Relaxed surfaces of ZnOHCl (P63mc)

Miller indices refer to the conventional cell with roughly a = 3.4 Å, c = 10.1 Å. A slab's termination, or an adsorbate's site, needn't be the most stable one. Unless it was free, the lattice is the bulk crystal's, which may come from another functional.

A (10-10) slab (8 Cl, 8 H, 8 O and 8 Zn atoms), relaxed in r2SCAN+rVV10 with the first 12 atoms held:
32
Lattice="3.3423 0 0 0 10.21 0 0 0 25.5181" pbc="T T F"
Cl 0 3.455 10.829
Zn 0 10.162 10.829
Zn 1.671 5.057 11.794
Cl 1.671 8.56 11.794
O 0 0.739 12.759
H 0 1.711 12.759
O 0 5.844 12.759
H 0 6.816 12.759
Cl 1.671 3.455 13.724
Zn 1.671 10.162 13.724
Zn 0 5.057 14.689
Cl 0 8.56 14.689
H 0 2.022 7.061
O 0 1.117 7.391
Cl 1.671 4.293 7.528
Zn 1.671 0.39 8.066
Cl 0 8.757 8.695
Zn 0 5.071 8.992
O 1.671 5.916 9.961
H 1.671 6.887 9.992
O 1.671 0.834 10.077
H 1.671 1.794 10.205
H 1.671 6.899 15.313
O 1.671 5.939 15.441
H 1.671 1.782 15.526
O 1.671 0.811 15.557
Zn 0 10.176 16.526
Cl 0 3.652 16.823
Zn 1.671 5.495 17.452
Cl 1.671 9.398 17.99
O 0 6.222 18.127
H 0 7.127 18.457

A (10-10) slab (8 Cl, 8 H, 8 O and 8 Zn atoms), relaxed in r2SCAN+rVV10 with the first 16 atoms held:
32
Lattice="3.3423 0 0 0 10.21 0 0 0 26.4829" pbc="T T F"
Zn 1.671 5.057 10.829
Cl 1.671 8.56 10.829
O 0 0.739 11.794
H 0 1.711 11.794
O 0 5.844 11.794
H 0 6.816 11.794
Cl 1.671 3.455 12.759
Zn 1.671 10.162 12.759
Zn 0 5.057 13.724
Cl 0 8.56 13.724
O 1.671 0.739 14.689
H 1.671 1.711 14.689
O 1.671 5.844 14.689
H 1.671 6.816 14.689
Cl 0 3.455 15.654
Zn 0 10.162 15.654
Cl 1.671 4.618 6.478
Zn 0 5.135 7.999
H 1.671 1.418 8.53
O 1.671 0.579 9.004
O 1.671 5.992 9.057
H 1.671 6.945 9.234
Cl 0 3.463 9.691
Zn 0 0.119 9.872
Zn 1.671 5.224 16.611
Cl 1.671 8.568 16.792
H 0 1.84 17.249
O 0 0.887 17.426
O 0 5.684 17.479
H 0 6.523 17.953
Zn 1.671 0.03 18.484
Cl 0 9.723 20.005

A (21-30) slab (20 Cl, 20 H, 20 O and 20 Zn atoms), relaxed in r2SCAN+rVV10 with the first 28 atoms held:
80
Lattice="8.8429 0 0 0 10.21 0 0 0 24.8803" pbc="T T F"
Cl 1.263 3.455 10.617
Zn 1.263 10.162 10.617
Zn 3.158 5.057 10.981
Cl 3.158 8.56 10.981
O 5.053 0.739 11.346
H 5.053 1.711 11.346
O 5.053 5.844 11.346
H 5.053 6.816 11.346
Cl 6.948 3.455 11.711
Zn 6.948 10.162 11.711
Zn 0 5.057 12.075
Cl 0 8.56 12.075
O 1.895 0.739 12.44
H 1.895 1.711 12.44
O 1.895 5.844 12.44
H 1.895 6.816 12.44
Cl 3.79 3.455 12.805
Zn 3.79 10.162 12.805
Zn 5.685 5.057 13.169
Cl 5.685 8.56 13.169
O 7.58 0.739 13.534
H 7.58 1.711 13.534
O 7.58 5.844 13.534
H 7.58 6.816 13.534
Cl 0.632 3.455 13.899
Zn 0.632 10.162 13.899
Zn 2.527 5.057 14.264
Cl 2.527 8.56 14.264
Cl 1.881 4.837 6.771
H 0.316 1.949 7.01
Cl 3.714 9.152 7.082
O 0.301 1.023 7.274
Zn 1.881 0.013 7.599
Zn 3.606 5.53 7.972
H 5.761 1.949 8.108
Cl 7.626 3.918 8.115
H 5.458 7.121 8.219
O 5.9 1.023 8.329
O 5.335 6.166 8.267
Zn 7.715 0.513 8.494
Cl 0.485 8.64 8.618
Zn 0.599 5.075 8.898
O 2.623 0.798 9.341
Cl 4.311 3.588 9.282
Zn 4.551 0.105 9.421
H 2.602 1.767 9.392
O 2.302 6.036 9.447
H 2.235 6.989 9.624
Cl 6.299 8.693 9.728
Zn 6.292 5.25 9.758
O 8.167 5.914 10.312
O 8.293 0.834 10.412
H 8.204 6.883 10.36
H 8.327 1.79 10.582
H 4.305 6.895 14.298
H 4.429 1.778 14.52
O 4.339 5.939 14.469
O 4.465 0.809 14.569
Zn 6.341 0.145 15.123
Cl 6.334 3.588 15.153
H 1.555 1.884 15.256
O 1.488 0.931 15.433
Zn 8.082 5.21 15.46
O 1.167 5.903 15.539
H 1.187 6.872 15.489
Cl 8.322 8.693 15.598
Zn 3.191 10.18 15.982
Cl 3.304 3.535 16.262
Zn 4.918 5.618 16.386
O 7.298 1.061 16.614
O 6.732 6.128 16.552
H 7.175 2.016 16.661
H 6.872 7.054 16.772
Cl 5.006 9.023 16.765
Zn 0.184 0.425 16.909
Zn 1.909 5.118 17.281
O 3.489 6.128 17.606
Cl 0.076 4.047 17.799
H 3.474 7.054 17.871
Cl 1.909 9.942 18.109

A (11-20) slab (14 Cl, 14 H, 14 O and 14 Zn atoms), relaxed in r2SCAN+rVV10 with the first 24 atoms held:
56
Lattice="5.789 0 0 0 10.21 0 0 0 23.9669" pbc="T T F"
O 0 0.739 10.312
H 0 1.711 10.312
Cl 1.93 3.455 10.312
Zn 3.859 5.057 10.312
O 0 5.844 10.312
H 0 6.816 10.312
Cl 3.859 8.56 10.312
Zn 1.93 10.162 10.312
O 2.895 0.739 11.983
H 2.895 1.711 11.983
Cl 4.824 3.455 11.983
Zn 0.965 5.057 11.983
O 2.895 5.844 11.983
H 2.895 6.816 11.983
Cl 0.965 8.56 11.983
Zn 4.824 10.162 11.983
O 0 0.739 13.655
H 0 1.711 13.655
Cl 1.93 3.455 13.655
Zn 3.859 5.057 13.655
O 0 5.844 13.655
H 0 6.816 13.655
Cl 3.859 8.56 13.655
Zn 1.93 10.162 13.655
Cl 2.03 4.134 6.435
Cl 3.759 9.239 6.435
H 0.352 1.92 7.08
H 5.437 7.025 7.08
Zn 2.015 0.087 7.227
O 0.361 0.963 7.194
Zn 3.774 5.192 7.227
O 5.428 6.068 7.194
Zn 4.908 0.154 8.516
Cl 4.874 3.481 8.505
Zn 0.881 5.259 8.516
Cl 0.915 8.586 8.505
O 3.019 0.843 8.831
O 2.77 5.948 8.831
H 2.972 1.808 8.932
H 2.818 6.913 8.932
H 2.972 1.808 15.035
H 2.818 6.913 15.035
O 3.019 0.843 15.135
O 2.77 5.948 15.135
Zn 4.908 0.154 15.451
Cl 4.874 3.481 15.462
Zn 0.881 5.259 15.451
Cl 0.915 8.586 15.462
Zn 2.015 0.087 16.74
Zn 3.774 5.192 16.74
O 0.361 0.963 16.773
O 5.428 6.068 16.773
H 0.352 1.92 16.887
H 5.437 7.025 16.887
Cl 2.03 4.134 17.532
Cl 3.759 9.239 17.532

A (21-30) slab (20 Cl, 20 H, 20 O and 20 Zn atoms), relaxed in r2SCAN+rVV10 with the first 32 atoms held:
80
Lattice="8.8429 0 0 0 10.21 0 0 0 25.2449" pbc="T T F"
Zn 3.158 5.057 10.617
Cl 3.158 8.56 10.617
O 5.053 0.739 10.981
H 5.053 1.711 10.981
O 5.053 5.844 10.981
H 5.053 6.816 10.981
Cl 6.948 3.455 11.346
Zn 6.948 10.162 11.346
Zn 0 5.057 11.711
Cl 0 8.56 11.711
O 1.895 0.739 12.075
H 1.895 1.711 12.075
O 1.895 5.844 12.075
H 1.895 6.816 12.075
Cl 3.79 3.455 12.44
Zn 3.79 10.162 12.44
Zn 5.685 5.057 12.805
Cl 5.685 8.56 12.805
O 7.58 0.739 13.169
H 7.58 1.711 13.169
O 7.58 5.844 13.169
H 7.58 6.816 13.169
Cl 0.632 3.455 13.534
Zn 0.632 10.162 13.534
Zn 2.527 5.057 13.899
Cl 2.527 8.56 13.899
O 4.421 0.739 14.264
H 4.421 1.711 14.264
O 4.421 5.844 14.264
H 4.421 6.816 14.264
Cl 6.316 3.455 14.628
Zn 6.316 10.162 14.628
Cl 1.874 4.806 6.406
H 5.999 1.76 7.637
Zn 3.612 5.383 7.629
Cl 7.601 3.867 7.752
H 5.454 7.036 7.837
O 5.953 0.822 7.858
O 5.325 6.084 7.891
Cl 0.492 8.924 7.854
Zn 7.582 10.157 8.297
Zn 0.595 5.032 8.503
H 2.538 1.633 8.639
Cl 4.355 3.513 8.943
O 2.691 0.738 8.96
Zn 4.531 0.29 9.093
O 2.314 6.02 9.073
H 2.285 6.975 9.248
Zn 6.31 5.175 9.389
Cl 6.181 8.58 9.401
O 8.185 5.899 9.93
O 8.286 0.755 10.026
H 8.265 1.727 10.045
H 8.223 6.868 9.977
Cl 1.259 3.421 10.143
Zn 1.369 0.004 10.204
Zn 8.105 5.109 15.041
Cl 8.215 8.526 15.102
O 1.189 5.86 15.219
H 1.209 6.832 15.199
O 1.29 0.794 15.314
H 1.252 1.763 15.268
Cl 3.294 3.475 15.844
Zn 3.164 0.07 15.855
H 7.19 1.87 15.997
O 7.16 0.915 16.172
Zn 4.943 5.395 16.152
O 6.784 5.843 16.285
Cl 5.12 8.618 16.302
H 6.936 6.738 16.606
Zn 0.037 10.137 16.742
Zn 1.893 5.052 16.948
O 4.149 0.979 17.354
H 4.02 1.931 17.408
Cl 0.14 3.819 17.391
O 3.522 5.927 17.387
Cl 1.874 8.972 17.493
Zn 5.863 0.278 17.616
H 3.475 6.865 17.608
Cl 7.601 9.911 18.839

A (10-10) slab (12 Cl, 12 H, 12 O and 12 Zn atoms), relaxed in r2SCAN+rVV10 with the first 20 atoms held:
48
Lattice="3.3423 0 0 0 10.21 0 0 0 31.3071" pbc="T T F"
O 0 0.739 12.759
H 0 1.711 12.759
O 0 5.844 12.759
H 0 6.816 12.759
Cl 1.671 3.455 13.724
Zn 1.671 10.162 13.724
Zn 0 5.057 14.689
Cl 0 8.56 14.689
O 1.671 0.739 15.654
H 1.671 1.711 15.654
O 1.671 5.844 15.654
H 1.671 6.816 15.654
Cl 0 3.455 16.618
Zn 0 10.162 16.618
Zn 1.671 5.057 17.583
Cl 1.671 8.56 17.583
O 0 0.739 18.548
H 0 1.711 18.548
O 0 5.844 18.548
H 0 6.816 18.548
H 0 2.192 7.127
Cl 1.671 4.561 7.427
O 0 1.285 7.452
Zn 1.671 0.535 8.097
Cl 0 8.859 8.652
Zn 0 5.231 8.94
O 1.671 6.013 9.979
H 1.671 6.983 10.034
O 1.671 0.86 10.124
H 1.671 1.814 10.296
Cl 0 3.544 10.662
Zn 0 10.132 10.809
Zn 1.671 5.117 11.799
Cl 1.671 8.538 11.769
Zn 1.671 0.012 19.508
Cl 1.671 3.433 19.538
Zn 0 5.027 20.498
Cl 0 8.649 20.645
H 1.671 6.919 21.011
O 1.671 5.965 21.183
O 1.671 0.908 21.328
H 1.671 1.878 21.274
Zn 0 0.126 22.367
Cl 0 3.754 22.655
Zn 1.671 5.64 23.21
O 0 6.39 23.855
Cl 1.671 9.666 23.88
H 0 7.297 24.18
